Relaxed crystal structures

Zn3InN3 (I4/mmm), relaxed in r2SCAN:
{"group": "I4/mmm", "cell": {"a": 4.386, "c": 17.887}, "sites": [["Zn", "4c", 0, 0.5, 0], ["Zn", "4d", 0, 0.5, 0.25], ["Zn", "4e", 0, 0, 0.1159], ["In", "4e", 0, 0, 0.379], ["N", "2a", 0, 0, 0], ["N", "2b", 0, 0, 0.5], ["N", "8g", 0, 0.5, 0.147]]}

Zn3InN3 (P63/mmc), relaxed in r2SCAN:
{"group": "P6_3/mmc", "cell": {"a": 3.334, "c": 17.337}, "sites": [["In", "2a", 0, 0, 0], ["Zn", "4f", "1/3", "2/3", 0.1326], ["Zn", "2d", "1/3", "2/3", 0.75], ["N", "4f", "1/3", "2/3", 0.5785], ["N", "2c", "1/3", "2/3", 0.25]]}

Zn3InN3 (P2/m), relaxed in r2SCAN:
{"group": "P2/m", "cell": {"a": 5.931, "b": 3.463, "c": 9.057, "beta": 103.9}, "sites": [["N", "1a", 0, 0, 0], ["N", "1e", 0.5, 0.5, 0], ["Zn", "2m", 0.7101, 0, 0.1052], ["Zn", "2n", 0.2, 0.5, 0.1], ["N", "2m", 0.7896, 0, 0.3423], ["N", "2n", 0.3002, 0.5, 0.322], ["In", "2m", 0.1624, 0, 0.3909], ["Zn", "2n", 0.6277, 0.5, 0.3319]]}

Zn3InN3 (R3m), relaxed in r2SCAN:
{"group": "R3m", "cell": {"a": 3.434, "c": 26.331}, "sites": [["N", "3a", 0, 0, 0], ["Zn", "3a", 0, 0, 0.7047], ["N", "3a", 0, 0, 0.7785], ["In", "3a", 0, 0, 0.1391], ["N", "3a", 0, 0, 0.2241], ["Zn", "3a", 0, 0, 0.8969], ["Zn", "3a", 0, 0, 0.3026]]}

Zn3InN3 (P42/nmc), relaxed in r2SCAN:
{"group": "P4_2/nmc", "origin": 1, "cell": {"a": 6.974, "c": 14.752}, "sites": [["In", "2a", 0, 0, 0], ["In", "2b", 0, 0, 0.5], ["In", "4d", 0, 0.5, 0.005], ["Zn", "4d", 0, 0.5, 0.3005], ["Zn", "4c", 0, 0, 0.3011], ["Zn", "16h", 0.2083, 0.2485, 0.1525], ["N", "8g", 0, 0.2571, 0.9121], ["N", "8g", 0, 0.2426, 0.5917], ["N", "8g", 0, 0.2499, 0.2471]]}

Zn3N2 (P42/nmc), no spin, relaxed in r2SCAN:
{"group": "P4_2/nmc", "origin": 1, "cell": {"a": 6.931, "c": 9.68}, "sites": [["Zn", "8g", 0, 0.2101, 0.0973], ["Zn", "8g", 0, 0.299, 0.3864], ["Zn", "8g", 0, 0.2421, 0.6599], ["N", "4c", 0, 0, 0.2404], ["N", "4d", 0, 0.5, 0.2404], ["N", "8f", 0.2596, 0.2596, 0]]}

Zn3InN3 (P-4m2), relaxed in r2SCAN:
{"group": "P-4m2", "cell": {"a": 6.969, "c": 14.752}, "sites": [["N", "1a", 0, 0, 0], ["N", "1b", 0.5, 0.5, 0], ["N", "2g", 0, 0.5, -0.0031], ["In", "4j", 0.2492, 0, 0.0887], ["In", "4k", 0.2491, 0.5, 0.0839], ["N", "8l", 0.2507, 0.2567, 0.1764], ["Zn", "4k", 0.2536, 0.5, 0.2836], ["Zn", "4j", 0.207, 0, 0.7613], ["Zn", "4k", 0.2041, 0.5, 0.7598], ["N", "2e", 0, 0, 0.3336], ["N", "2g", 0, 0.5, 0.6625], ["N", "2g", 0, 0.5, 0.3346], ["N", "2f", 0.5, 0.5, 0.3416], ["Zn", "4j", 0.247, 0, 0.3924], ["Zn", "4j", 0.2946, 0, 0.5721], ["Zn", "4k", 0.2898, 0.5, 0.5643], ["N", "4i", 0.2425, 0.2425, 0.5]]}

Zn3InN3 (Pmn21), relaxed in r2SCAN:
{"group": "Pmn2_1", "cell": {"a": 3.346, "b": 4.928, "c": 10.855}, "sites": [["In", "2a", 0, 0.0289, 0.66], ["Zn", "2a", 0, 0.4982, 0.0264], ["Zn", "2a", 0, 0.9597, 0.3957], ["Zn", "2a", 0, 0.4706, 0.3112], ["N", "2a", 0, 0.2373, 0.1661], ["N", "2a", 0, 0.2875, 0.4942], ["N", "2a", 0, 0.2545, 0.8378]]}

Zn3InN3 (P2), relaxed in r2SCAN:
{"group": "P2", "cell": {"a": 9.682, "b": 9.687, "c": 8.053, "beta": 107.43}, "sites": [["In", "1b", 0, 0.125, 0.5], ["In", "1b", 0, 0.6213, 0.5], ["In", "1d", 0.5, 0.1075, 0.5], ["In", "1d", 0.5, 0.6149, 0.5], ["In", "2e", 0.261, 0.3656, 0.5036], ["In", "2e", 0.2544, 0.8648, 0.5038], ["Zn", "2e", 0.1717, 0.4007, 0.1444], ["Zn", "2e", 0.3956, 0.0813, 0.1405], ["Zn", "2e", 0.9303, 0.9052, 0.1981], ["Zn", "2e", 0.6684, 0.5807, 0.1937], ["Zn", "2e", 0.3826, 0.6357, 0.1468], ["Zn", "2e", 0.1895, 0.8454, 0.1474], ["Zn", "2e", 0.6996, 0.1465, 0.1935], ["Zn", "2e", 0.8982, 0.3409, 0.1957], ["Zn", "2e", 0.6285, 0.8536, 0.133], ["Zn", "2e", 0.9407, 0.6316, 0.1354], ["Zn", "2e", 0.4418, 0.3588, 0.1549], ["Zn", "2e", 0.1338, 0.1226, 0.1575], ["N", "2e", 0.0835, 0.2517, 0.3216], ["N", "2e", 0.5775, 0.232, 0.3217], ["N", "2e", 0.075, 0.7562, 0.3175], ["N", "2e", 0.5828, 0.7286, 0.3164], ["N", "2e", 0.8241, 0.0002, 0.3314], ["N", "2e", 0.8388, 0.4865, 0.3334], ["N", "2e", 0.3476, 0.4828, 0.3125], ["N", "2e", 0.3118, -0.0035, 0.3134], ["N", "1a", 0, 0.9792, 0], ["N", "1a", 0, 0.4895, 0], ["N", "1c", 0.5, 0.5033, 0], ["N", "1c", 0.5, -0.0049, 0], ["N", "2e", 0.252, 0.242, 0.0116], ["N", "2e", 0.7587, 0.7412, 0.0346]]}

Zn3InN3 (P42/nmc), no spin, relaxed in r2SCAN:
{"group": "P4_2/nmc", "origin": 1, "cell": {"a": 6.727, "c": 15.793}, "sites": [["In", "8f", 0.249, 0.249, 0], ["Zn", "4d", 0, 0.5, 0.3387], ["Zn", "4c", 0, 0, 0.3392], ["Zn", "16h", 0.1892, 0.2499, 0.171], ["N", "8g", 0, 0.2474, 0.9084], ["N", "8g", 0, 0.2525, 0.5909], ["N", "8g", 0, 0.2498, 0.2666]]}

Zn3InN3 (I41/amd), relaxed in r2SCAN:
{"group": "I4_1/amd", "origin": 1, "cell": {"a": 6.975, "c": 29.482}, "sites": [["In", "4a", 0, 0, 0], ["In", "4b", 0, 0, 0.5], ["In", "8e", 0, 0, 0.2531], ["Zn", "8e", 0, 0, 0.1515], ["Zn", "8e", 0, 0, 0.6003], ["Zn", "32i", 0.2478, 0.2086, 0.0763], ["N", "16h", 0, 0.2578, 0.0437], ["N", "16h", 0, 0.242, 0.5462], ["N", "16h", 0, 0.248, 0.8765]]}

Zn3N2 (P63/mmc), no spin, relaxed in r2SCAN:
{"group": "P6_3/mmc", "cell": {"a": 3.366, "c": 11.86}, "sites": [["N", "2a", 0, 0, 0], ["N", "2c", "1/3", "2/3", 0.25], ["Zn", "2b", 0, 0, 0.25], ["Zn", "4f", "1/3", "2/3", 0.079]]}

Zn3InN3 (Cmc21), relaxed in r2SCAN:
{"group": "Cmc2_1", "cell": {"a": 3.539, "b": 11.084, "c": 19.208}, "sites": [["Zn", "4a", 0, 0.0243, 0], ["Zn", "4a", 0, 0.1297, 0.1301], ["Zn", "4a", 0, 0.1372, 0.2922], ["Zn", "4a", 0, 0.2893, 0.4944], ["Zn", "4a", 0, 0.3405, 0.9164], ["Zn", "4a", 0, 0.3875, 0.076], ["In", "4a", 0, 0.148, 0.7053], ["In", "4a", 0, 0.4093, 0.354], ["N", "4a", 0, 0.0382, 0.7974], ["N", "4a", 0, 0.0429, 0.6077], ["N", "4a", 0, 0.2205, 0.0369], ["N", "4a", 0, 0.2231, 0.3861], ["N", "4a", 0, 0.2377, 0.2091], ["N", "4a", 0, 0.4945, 0.4576]]}
